Relaxed structures: P-6m2 ZrTe(11-20) on P3121 BaZnO2(10-10)

3 cells of ZrTe(11-20) on 2 of BaZnO2(10-10), with [1-100] along [0001]; the film is strained by +2.2% and +0.9% in the plane and −1.2% along its normal. The learned potential PET-MAD placed the film on the substrate, for up to three pairs of terminations. DFT then relaxed up to 6 Å on each side of the interface, with the rest of the substrate held and the rest of the film rigid, and the same atoms of each slab alone.

The interface (24 Ba, 48 O, 21 Te, 24 Zn and 21 Zr atoms), relaxed in r2SCAN+rVV10:
138
Lattice="0 6.7012 0 -11.7255 0 0 0 0 46.08" pbc="T T F"
Ba -10.751 6.277 6.626
Ba -4.889 6.277 6.626
O -7.195 0.009 7.11
O -1.333 0.009 7.11
O -9.625 4.282 7.61
O -3.762 4.282 7.61
Zn -8.244 5.579 8.211
Zn -2.381 5.579 8.211
Ba -7.984 2.219 8.253
Ba -2.122 2.219 8.253
O -9.693 0.324 8.829
O -3.83 0.324 8.829
O -7.486 4.763 9.792
O -1.623 4.763 9.792
Ba -10.692 4.463 10.01
Ba -4.829 4.463 10.01
Zn -10.542 1.115 10.35
Zn -4.679 1.115 10.35
O -6.381 1.979 10.374
O -0.518 1.979 10.374
O -9.287 2.486 11.147
O -3.425 2.486 11.147
Zn -7.574 3.363 11.209
Zn -1.711 3.363 11.209
Ba -7.784 0.011 11.569
Ba -1.921 0.011 11.569
O -10.413 6.441 11.819
O -4.55 6.441 11.819
O -6.682 4.189 12.692
O -0.819 4.189 12.692
Ba -10.821 2.234 13.324
Ba -4.959 2.234 13.324
Zn -11.225 5.584 13.324
Zn -5.362 5.584 13.324
O -6.682 0.278 13.956
O -0.819 0.278 13.956
O -10.398 4.746 14.838
O -4.535 4.746 14.838
Ba -7.78 4.467 15.08
Ba -1.918 4.467 15.08
Zn -7.579 1.117 15.429
Zn -1.716 1.117 15.429
O -9.303 1.955 15.47
O -3.44 1.955 15.47
O -6.371 2.512 16.256
O -0.509 2.512 16.256
Zn -10.51 3.351 16.297
Zn -4.647 3.351 16.297
Ba -10.712 0 16.646
Ba -4.849 0 16.646
O -7.466 6.423 16.888
O -1.604 6.423 16.888
O -9.613 4.189 17.769
O -3.75 4.189 17.769
Ba -7.89 2.234 18.401
Ba -2.027 2.234 18.401
Zn -8.293 5.584 18.401
Zn -2.43 5.584 18.401
O -9.613 0.278 19.034
O -3.75 0.278 19.034
O -7.466 4.746 19.915
O -1.604 4.746 19.915
Ba -10.712 4.467 20.157
Ba -4.849 4.467 20.157
Zn -10.51 1.117 20.506
Zn -4.647 1.117 20.506
O -6.371 1.955 20.547
O -0.509 1.955 20.547
O -9.297 2.523 21.333
O -3.436 2.496 21.386
Zn -7.561 3.332 21.367
Zn -1.719 3.349 21.383
Ba -1.941 0.015 21.64
Ba -7.766 0.01 21.662
O -10.375 6.44 21.924
O -4.585 6.436 21.987
O -6.606 4.051 22.841
O -0.767 4.218 22.817
Ba -10.774 2.336 23.506
Zn -5.366 5.504 23.462
Zn -11.209 5.707 23.453
Ba -4.856 2.099 23.716
O -0.899 0.318 23.983
O -6.851 0.086 24.093
O -4.437 4.516 24.791
O -10.307 4.922 24.91
Ba -7.812 4.416 25.078
Ba -1.905 4.588 25.107
Zn -7.721 0.995 25.459
Zn -1.282 1.178 25.568
O -9.309 2.069 25.7
O -2.912 2.115 25.867
O -6.49 2.392 26.046
O -0.166 2.709 26.098
Zn -4.711 4.003 26.628
Zn -10.556 4.903 26.781
Zr -10.46 2.15 27.298
Te -8.368 6.535 27.843
Te -4.591 6.452 27.85
Te -0.746 6.555 27.834
Zr -2.98 2.139 27.855
Zr -6.239 2.118 27.973
Te -8.47 3.142 29.63
Te -0.733 3.163 29.63
Zr -10.437 5.358 29.661
Zr -6.529 5.411 29.805
Zr -2.639 5.438 29.806
Te -4.56 3.274 29.978
Zr -10.448 2.134 31.616
Te -8.526 6.582 31.598
Te -0.631 6.582 31.596
Zr -6.575 2.103 31.704
Zr -2.585 2.096 31.707
Te -4.583 6.634 31.653
Te -8.49 3.265 33.513
Te -4.581 3.265 33.513
Te -0.673 3.265 33.513
Zr -10.444 5.479 33.513
Zr -6.536 5.479 33.513
Zr -2.627 5.479 33.513
Zr -10.444 2.068 35.376
Zr -6.535 2.068 35.376
Zr -2.627 2.068 35.376
Te -8.49 6.57 35.392
Te -4.582 6.57 35.392
Te -0.673 6.57 35.392
Te -8.491 3.221 37.289
Te -4.582 3.221 37.289
Te -0.674 3.221 37.289
Zr -10.444 5.478 37.266
Zr -6.535 5.478 37.266
Zr -2.627 5.478 37.266
Zr -10.449 1.516 38.55
Zr -6.541 1.516 38.55
Zr -2.632 1.516 38.55
Te -8.492 6.288 39.461
Te -4.583 6.288 39.461
Te -0.675 6.288 39.461

The strained slab of P-6m2 ZrTe(11-20) alone (21 Te and 21 Zr atoms), relaxed in r2SCAN+rVV10:
42
Lattice="0 6.7012 0 -11.7255 0 0 0 0 25.6" pbc="T T F"
Te -8.502 6.376 6.873
Te -4.594 6.376 6.873
Te -0.685 6.376 6.873
Zr -10.456 1.624 7.765
Zr -6.547 1.624 7.765
Zr -2.639 1.624 7.765
Te -8.502 3.31 9.029
Te -4.593 3.31 9.029
Te -0.685 3.31 9.029
Zr -10.456 5.537 9.046
Zr -6.547 5.537 9.046
Zr -2.639 5.537 9.046
Zr -10.456 2.141 10.932
Zr -6.547 2.141 10.932
Zr -2.639 2.141 10.932
Te -8.501 6.632 10.938
Te -4.593 6.632 10.938
Te -0.684 6.632 10.938
Te -8.501 3.301 12.799
Te -4.593 3.301 12.799
Te -0.684 3.301 12.799
Zr -10.456 5.516 12.798
Zr -6.547 5.516 12.798
Zr -2.639 5.516 12.798
Zr -10.455 2.104 14.662
Zr -6.547 2.104 14.662
Zr -2.638 2.104 14.662
Te -8.502 6.606 14.678
Te -4.593 6.606 14.678
Te -0.684 6.606 14.678
Te -8.502 3.257 16.574
Te -4.594 3.257 16.574
Te -0.685 3.257 16.574
Zr -10.455 5.515 16.552
Zr -6.547 5.515 16.552
Zr -2.638 5.515 16.552
Zr -10.461 1.553 17.836
Zr -6.552 1.553 17.836
Zr -2.644 1.553 17.836
Te -8.503 6.325 18.747
Te -4.595 6.325 18.747
Te -0.686 6.325 18.747

The interface (24 Ba, 48 O, 21 Te, 24 Zn and 21 Zr atoms), relaxed in r2SCAN+rVV10:
138
Lattice="0 6.7012 0 -11.7255 0 0 0 0 46.08" pbc="T T F"
Ba -10.864 4.152 6.652
Ba -5.002 4.152 6.652
O -7.496 4.737 6.691
O -1.633 4.737 6.691
O -6.314 1.936 7.35
O -0.451 1.936 7.35
Zn -10.633 1.004 7.62
Zn -4.771 1.004 7.62
Zn -7.667 3.288 7.924
Zn -1.804 3.288 7.924
O -9.308 2.29 8.108
O -3.445 2.29 8.108
Ba -7.765 6.571 8.319
Ba -1.903 6.571 8.319
O -10.425 6.035 8.43
O -4.562 6.035 8.43
O -6.777 4.135 9.566
O -0.915 4.135 9.566
Zn -11.28 5.524 10.119
Zn -5.418 5.524 10.119
Ba -10.883 2.341 10.257
Ba -5.021 2.341 10.257
O -6.596 0.277 10.811
O -0.734 0.277 10.811
O -10.398 4.746 11.665
O -4.535 4.746 11.665
Ba -7.78 4.467 11.907
Ba -1.918 4.467 11.907
Zn -7.579 1.117 12.256
Zn -1.716 1.117 12.256
O -9.303 1.955 12.297
O -3.44 1.955 12.297
O -6.371 2.512 13.083
O -0.509 2.512 13.083
Zn -10.51 3.351 13.124
Zn -4.647 3.351 13.124
Ba -10.712 0 13.473
Ba -4.849 0 13.473
O -7.466 6.423 13.715
O -1.604 6.423 13.715
O -9.613 4.189 14.596
O -3.75 4.189 14.596
Ba -7.89 2.234 15.229
Ba -2.027 2.234 15.229
Zn -8.293 5.584 15.229
Zn -2.43 5.584 15.229
O -9.613 0.278 15.861
O -3.75 0.278 15.861
O -7.466 4.746 16.742
O -1.604 4.746 16.742
Ba -10.712 4.467 16.984
Ba -4.849 4.467 16.984
Zn -10.51 1.117 17.333
Zn -4.647 1.117 17.333
O -6.371 1.955 17.374
O -0.509 1.955 17.374
O -9.303 2.512 18.16
O -3.44 2.512 18.16
Zn -7.579 3.351 18.201
Zn -1.716 3.351 18.201
Ba -7.78 0 18.55
Ba -1.918 0 18.55
O -10.398 6.423 18.793
O -4.535 6.423 18.793
O -6.682 4.189 19.674
O -0.819 4.189 19.674
Ba -10.821 2.234 20.306
Ba -4.959 2.234 20.306
Zn -11.225 5.584 20.306
Zn -5.362 5.584 20.306
O -0.804 0.272 20.95
O -6.658 0.286 20.973
O -10.445 4.745 21.824
O -4.573 4.755 21.85
Ba -7.8 4.54 22.097
Ba -1.91 4.453 22.079
Zn -1.721 1.105 22.385
Zn -7.582 1.186 22.376
O -3.479 1.839 22.435
O -9.311 1.963 22.469
O -0.46 2.49 23.216
O -6.348 2.549 23.27
Zn -4.601 3.306 23.278
Zn -10.477 3.37 23.301
Ba -4.913 6.667 23.636
Ba -10.703 6.665 23.657
O -1.639 6.427 23.882
O -7.578 6.614 23.913
O -3.367 4.013 24.524
O -9.24 4.298 24.472
Ba -7.876 2.3 25.317
Zn -2.469 5.457 25.302
Ba -1.856 2.039 25.362
Zn -8.198 5.681 25.516
O -3.663 0.187 26.121
O -11.459 0.577 26.202
Te -5.634 4.055 27.593
Te -9.738 4.072 27.791
Te -1.719 4.402 27.801
Zr -11.345 6.505 27.881
Zr -3.89 6.405 27.97
Zr -7.625 6.091 28.274
Te -1.774 0.98 29.643
Te -5.704 1.041 29.75
Te -9.566 1.008 29.783
Zr -3.72 3.228 29.751
Zr -7.656 3.281 29.753
Zr -11.562 3.201 29.854
Te -9.616 4.38 31.647
Te -5.665 4.374 31.615
Te -1.796 4.394 31.631
Zr -3.729 6.598 31.643
Zr -11.559 6.592 31.669
Zr -7.642 6.554 31.656
Te -9.598 1.036 33.501
Te -5.69 1.036 33.501
Te -1.781 1.036 33.501
Zr -11.553 3.251 33.501
Zr -7.644 3.251 33.501
Zr -3.736 3.251 33.501
Te -9.599 4.342 35.38
Te -5.69 4.342 35.38
Te -1.782 4.342 35.38
Zr -11.553 6.541 35.364
Zr -7.644 6.541 35.364
Zr -3.735 6.541 35.364
Te -9.599 0.993 37.277
Te -5.691 0.993 37.277
Te -1.782 0.993 37.277
Zr -11.552 3.25 37.255
Zr -7.644 3.25 37.255
Zr -3.735 3.25 37.255
Zr -11.558 5.989 38.539
Zr -7.649 5.989 38.539
Zr -3.741 5.989 38.539
Te -9.6 4.06 39.449
Te -5.692 4.06 39.449
Te -1.784 4.06 39.449

The interface (24 Ba, 48 O, 21 Te, 24 Zn and 21 Zr atoms), relaxed in r2SCAN+rVV10:
138
Lattice="0 6.7012 0 -11.7255 0 0 0 0 46.08" pbc="T T F"
O -6.508 1.656 6.645
O -0.645 1.656 6.645
Zn -10.591 1.402 6.921
Zn -4.728 1.402 6.921
O -9.21 2.436 7.623
O -3.348 2.436 7.623
Zn -7.434 2.989 7.577
Zn -1.572 2.989 7.577
Ba -7.829 6.457 7.743
Ba -1.966 6.457 7.743
O -10.328 6.549 8.136
O -4.465 6.549 8.136
O -6.747 4.204 8.835
O -0.884 4.204 8.835
Zn -11.223 5.571 9.474
Zn -5.36 5.571 9.474
Ba -10.813 2.254 9.682
Ba -4.95 2.254 9.682
O -6.766 0.233 10.165
O -0.903 0.233 10.165
O -10.477 4.733 11.061
O -4.614 4.733 11.061
Ba -7.785 4.493 11.287
Ba -1.923 4.493 11.287
Zn -7.579 1.11 11.66
Zn -1.716 1.11 11.66
O -9.303 1.955 11.723
O -3.44 1.955 11.723
O -6.371 2.512 12.509
O -0.509 2.512 12.509
Zn -10.51 3.351 12.55
Zn -4.647 3.351 12.55
Ba -10.712 0 12.899
Ba -4.849 0 12.899
O -7.466 6.423 13.142
O -1.604 6.423 13.142
O -9.613 4.189 14.023
O -3.75 4.189 14.023
Ba -7.89 2.234 14.655
Ba -2.027 2.234 14.655
Zn -8.293 5.584 14.655
Zn -2.43 5.584 14.655
O -9.613 0.278 15.287
O -3.75 0.278 15.287
O -7.466 4.746 16.168
O -1.604 4.746 16.168
Ba -10.712 4.467 16.41
Ba -4.849 4.467 16.41
Zn -10.51 1.117 16.76
Zn -4.647 1.117 16.76
O -6.371 1.955 16.8
O -0.509 1.955 16.8
O -9.303 2.512 17.587
O -3.44 2.512 17.587
Zn -7.579 3.351 17.627
Zn -1.716 3.351 17.627
Ba -7.78 0 17.977
Ba -1.918 0 17.977
O -10.398 6.423 18.219
O -4.535 6.423 18.219
O -6.682 4.189 19.1
O -0.819 4.189 19.1
Ba -10.821 2.234 19.732
Ba -4.959 2.234 19.732
Zn -11.225 5.584 19.732
Zn -5.362 5.584 19.732
O -6.682 0.278 20.364
O -0.819 0.278 20.364
O -4.595 4.711 21.248
O -10.495 4.735 21.3
Ba -1.963 4.336 21.446
Ba -7.827 4.448 21.499
Zn -1.811 1.072 21.773
O -3.532 1.905 21.833
Zn -7.583 1.105 21.851
O -9.345 1.895 21.968
O -0.504 2.322 22.656
Zn -4.718 3.268 22.691
O -6.463 2.512 22.75
Zn -10.599 3.324 22.759
Ba -4.787 6.581 23.064
Ba -10.844 6.681 23.057
O -1.971 6.39 23.171
O -7.443 6.395 23.26
O -3.739 4.104 24.073
O -9.523 4.19 24.139
Zn -1.895 4.872 24.499
Zn -8.229 5.568 24.772
Ba -2.131 1.666 24.922
Ba -8.044 2.19 24.854
O -9.315 0.128 25.866
Ba -4.906 4.477 26.243
O -4.116 0.221 26.308
Ba -11.046 4.79 26.261
O -7.273 5.304 26.44
O -0.707 0.198 26.514
Zr -8.265 6.536 27.678
Te -6.536 2.224 28.059
Te -2.426 2.831 28.071
Zr -4.197 0.504 28.221
Te -10.159 2.323 28.154
Zr -0.694 0.524 28.384
Te -10.252 5.746 29.867
Te -6.327 5.706 29.886
Zr -8.311 3.492 30.064
Zr -4.424 3.494 30.106
Zr -0.443 3.532 30.112
Te -2.477 5.715 30.068
Zr -8.304 0.067 31.867
Zr -4.427 0.118 31.915
Zr -0.476 0.118 31.929
Te -10.236 2.296 31.9
Te -6.383 2.295 31.89
Te -2.447 2.313 31.896
Zr -8.31 3.442 33.757
Zr -4.401 3.442 33.757
Zr -0.493 3.442 33.757
Te -10.264 5.657 33.757
Te -6.355 5.657 33.757
Te -2.447 5.657 33.757
Zr -8.31 0.152 35.62
Zr -4.401 0.152 35.62
Zr -0.493 0.152 35.62
Te -10.264 2.351 35.636
Te -6.356 2.351 35.636
Te -2.447 2.351 35.636
Zr -8.309 3.443 37.511
Zr -4.401 3.443 37.511
Zr -0.492 3.443 37.511
Te -10.265 5.7 37.533
Te -6.356 5.7 37.533
Te -2.448 5.7 37.533
Zr -8.315 0.704 38.795
Zr -4.407 0.704 38.795
Zr -0.498 0.704 38.795
Te -10.266 2.633 39.706
Te -6.358 2.633 39.706
Te -2.449 2.633 39.706
